Relaxed structures from a DFT study of BCl3 adsorbed on bare rutile SnO2(110)

They can include metastable forms and reference structures, such as a clean host or a free molecule. Learned potentials proposed many of the starting structures, and made any amorphous part.

A slab (BCl3O96Sn48), relaxed in r2SCAN+rVV10 with the first 72 atoms held:
148
Lattice="11.7086 0 0 4.0184 10.9974 0 0 0 34" pbc="T T F"
O 7.163 0.916 5
O 9.784 2.749 5
O 12.405 4.582 5
O 3.318 6.415 5
O 5.939 8.248 5
O 8.56 10.081 5
Sn 5.852 0 6.164
Sn 8.473 1.833 6.164
Sn 11.095 3.666 6.164
Sn 13.716 5.498 6.164
Sn 4.628 7.331 6.164
Sn 7.25 9.164 6.164
O 9.682 0.104 6.285
O 4.644 1.728 6.286
O 12.303 1.937 6.285
O 7.265 3.561 6.286
O 3.216 3.77 6.285
O 9.886 5.394 6.286
O 5.837 5.603 6.285
O 12.507 7.226 6.286
O 8.458 7.436 6.285
O 3.42 9.059 6.286
O 11.079 9.269 6.285
O 6.041 10.892 6.286
Sn 11.706 0 6.57
Sn 2.619 1.833 6.57
Sn 5.24 3.666 6.57
Sn 7.861 5.498 6.57
Sn 10.482 7.331 6.57
Sn 13.104 9.164 6.57
O 7.163 0.916 7.616
O 9.784 2.749 7.616
O 12.405 4.582 7.616
O 3.318 6.415 7.616
O 5.939 8.248 7.616
O 8.56 10.08 7.616
O 11.706 0 8.556
O 2.619 1.833 8.556
O 5.24 3.666 8.556
O 7.861 5.499 8.556
O 10.482 7.332 8.556
O 13.103 9.165 8.556
Sn 7.163 0.916 9.634
Sn 9.784 2.749 9.634
Sn 12.405 4.582 9.634
Sn 3.317 6.415 9.634
Sn 5.939 8.248 9.634
Sn 8.56 10.081 9.634
O 9.226 0.756 9.745
O 5.099 1.077 9.744
O 11.848 2.589 9.745
O 7.72 2.91 9.744
O 2.76 4.421 9.745
O 10.341 4.743 9.744
O 5.381 6.254 9.745
O 12.962 6.576 9.744
O 8.002 8.087 9.745
O 3.875 8.409 9.744
O 10.623 9.92 9.745
O 6.496 10.242 9.744
Sn 1.308 0.916 9.898
Sn 3.929 2.749 9.898
Sn 6.551 4.582 9.898
Sn 9.172 6.415 9.898
Sn 11.793 8.248 9.898
Sn 14.414 10.081 9.898
O 11.706 0 11.166
O 2.619 1.833 11.166
O 5.24 3.666 11.166
O 7.861 5.498 11.166
O 10.482 7.331 11.166
O 13.104 9.164 11.166
O 7.196 0.924 11.726
O 9.791 2.739 11.749
O 12.386 4.553 11.726
O 3.312 6.428 11.714
O 5.932 8.258 11.719
O 8.55 10.09 11.714
Sn 5.86 0.005 12.965
Sn 13.707 5.493 12.965
Sn 4.627 7.33 12.986
Sn 7.251 9.165 12.986
O 4.689 1.676 13.116
Sn 8.492 1.847 13.058
O 7.301 3.511 13.149
Sn 11.075 3.653 13.058
O 3.181 3.83 13.121
O 9.92 5.343 13.149
O 5.794 5.663 13.128
O 12.541 7.166 13.115
O 8.416 7.496 13.128
O 11.035 9.322 13.121
O 9.658 0.151 13.187
Sn 2.629 1.838 13.221
O 12.267 1.976 13.187
Sn 5.243 3.668 13.243
Sn 10.479 7.33 13.244
O 3.464 9.012 13.165
Sn 13.095 9.156 13.221
O 6.07 10.834 13.165
Sn 11.707 -0.001 13.259
Sn 7.86 5.5 13.25
O 7.145 0.891 14.316
O 12.434 4.591 14.317
O 3.311 6.425 14.324
O 5.935 8.253 14.329
O 8.552 10.091 14.324
O 9.786 2.746 14.431
O 2.687 1.824 15.225
O 13.089 9.096 15.226
O 5.222 3.693 15.257
O 7.83 5.544 15.262
O 10.464 7.357 15.257
O 4.043 10.959 15.352
Sn 7.165 0.9 16.299
Sn 12.418 4.575 16.3
Sn 3.312 6.424 16.309
Sn 5.951 8.23 16.308
Sn 8.553 10.089 16.309
O 9.185 0.744 16.478
O 11.873 2.624 16.482
O 7.705 2.829 16.477
Sn 9.777 2.758 16.538
O 10.422 4.728 16.481
Sn 1.377 0.974 16.604
O 5.136 1.018 16.596
O 2.734 4.481 16.592
O 5.329 6.315 16.606
O 13.005 6.521 16.598
O 7.963 8.158 16.606
O 3.92 8.384 16.629
O 10.576 9.965 16.591
Sn 14.337 10.036 16.605
O 6.502 10.19 16.629
Sn 3.967 2.772 16.706
Sn 6.565 4.568 16.706
Sn 9.18 6.397 16.706
Sn 11.758 8.221 16.707
O 2.647 1.825 17.837
O 13.098 9.141 17.837
O 5.25 3.685 17.888
O 7.864 5.494 17.866
O 10.461 7.329 17.888
O 11.695 0.019 17.964
Cl 9.813 2.69 18.902
B 11.651 0.084 19.335
Cl 1.148 0.97 20.229
Cl 14.474 10.181 20.231

A slab (BCl3O96Sn48), relaxed in r2SCAN+rVV10 with the first 72 atoms held:
148
Lattice="11.7086 0 0 4.0184 10.9974 0 0 0 34" pbc="T T F"
O 7.163 0.916 5
O 9.784 2.749 5
O 12.405 4.582 5
O 3.318 6.415 5
O 5.939 8.248 5
O 8.56 10.081 5
Sn 5.852 0 6.164
Sn 8.473 1.833 6.164
Sn 11.095 3.666 6.164
Sn 13.716 5.498 6.164
Sn 4.628 7.331 6.164
Sn 7.25 9.164 6.164
O 9.682 0.104 6.285
O 4.644 1.728 6.286
O 12.303 1.937 6.285
O 7.265 3.561 6.286
O 3.216 3.77 6.285
O 9.886 5.394 6.286
O 5.837 5.603 6.285
O 12.507 7.226 6.286
O 8.458 7.436 6.285
O 3.42 9.059 6.286
O 11.079 9.269 6.285
O 6.041 10.892 6.286
Sn 11.706 0 6.57
Sn 2.619 1.833 6.57
Sn 5.24 3.666 6.57
Sn 7.861 5.498 6.57
Sn 10.482 7.331 6.57
Sn 13.104 9.164 6.57
O 7.163 0.916 7.616
O 9.784 2.749 7.616
O 12.405 4.582 7.616
O 3.318 6.415 7.616
O 5.939 8.248 7.616
O 8.56 10.08 7.616
O 11.706 0 8.556
O 2.619 1.833 8.556
O 5.24 3.666 8.556
O 7.861 5.499 8.556
O 10.482 7.332 8.556
O 13.103 9.165 8.556
Sn 7.163 0.916 9.634
Sn 9.784 2.749 9.634
Sn 12.405 4.582 9.634
Sn 3.317 6.415 9.634
Sn 5.939 8.248 9.634
Sn 8.56 10.081 9.634
O 9.226 0.756 9.745
O 5.099 1.077 9.744
O 11.848 2.589 9.745
O 7.72 2.91 9.744
O 2.76 4.421 9.745
O 10.341 4.743 9.744
O 5.381 6.254 9.745
O 12.962 6.576 9.744
O 8.002 8.087 9.745
O 3.875 8.409 9.744
O 10.623 9.92 9.745
O 6.496 10.242 9.744
Sn 1.308 0.916 9.898
Sn 3.929 2.749 9.898
Sn 6.551 4.582 9.898
Sn 9.172 6.415 9.898
Sn 11.793 8.248 9.898
Sn 14.414 10.081 9.898
O 11.706 0 11.166
O 2.619 1.833 11.166
O 5.24 3.666 11.166
O 7.861 5.498 11.166
O 10.482 7.331 11.166
O 13.104 9.164 11.166
O 7.159 0.938 11.717
O 9.813 2.755 11.737
O 12.399 4.564 11.744
O 3.304 6.391 11.72
O 5.93 8.266 11.715
O 8.548 10.097 11.717
Sn 5.856 0.004 12.976
Sn 8.487 1.844 12.997
Sn 13.697 5.489 13.025
Sn 4.62 7.328 12.969
Sn 7.248 9.165 12.986
O 9.637 0.154 13.121
O 7.306 3.513 13.13
Sn 11.098 3.673 13.077
O 5.799 5.665 13.109
O 12.54 7.177 13.146
O 8.415 7.499 13.121
O 3.451 8.997 13.116
O 11.037 9.331 13.117
O 4.673 1.674 13.174
O 12.279 1.982 13.195
Sn 5.25 3.675 13.219
O 3.18 3.811 13.182
O 9.919 5.349 13.158
Sn 7.861 5.505 13.245
Sn 10.48 7.338 13.246
Sn 13.097 9.164 13.248
O 6.083 10.847 13.177
Sn 15.712 10.989 13.218
Sn 2.619 1.835 13.258
O 7.152 0.913 14.319
O 3.34 6.417 14.316
O 5.934 8.25 14.323
O 8.562 10.082 14.322
O 9.765 2.72 14.364
O 12.428 4.589 14.39
O 5.293 3.698 15.228
O 15.693 10.909 15.221
O 7.814 5.559 15.258
O 10.444 7.409 15.257
O 13.079 9.18 15.266
O 2.654 1.804 15.366
Sn 7.16 0.919 16.3
Sn 3.324 6.414 16.299
Sn 5.932 8.25 16.306
Sn 8.564 10.074 16.3
O 11.837 2.594 16.404
Sn 9.788 2.752 16.396
O 10.344 4.705 16.369
O 2.765 4.464 16.527
Sn 12.391 4.596 16.458
O 13.035 6.553 16.51
O 9.168 0.791 16.58
Sn 1.202 0.862 16.565
O 5.111 1.037 16.584
Sn 4.019 2.828 16.592
O 7.733 2.85 16.564
O 5.348 6.314 16.613
O 7.949 8.157 16.626
O 3.913 8.357 16.599
O 10.572 9.99 16.631
O 6.526 10.215 16.579
Sn 6.593 4.606 16.722
Sn 9.188 6.408 16.679
Sn 11.793 8.232 16.715
Sn 14.365 10.056 16.722
O 15.708 10.995 17.843
O 5.263 3.67 17.86
O 7.902 5.503 17.884
O 10.495 7.294 17.869
O 13.078 9.151 17.903
Cl 2.614 1.821 18.43
O 12.302 4.525 18.485
Cl 10.032 2.949 19.009
B 11.52 4.042 19.392
Cl 11.694 4.247 21.114
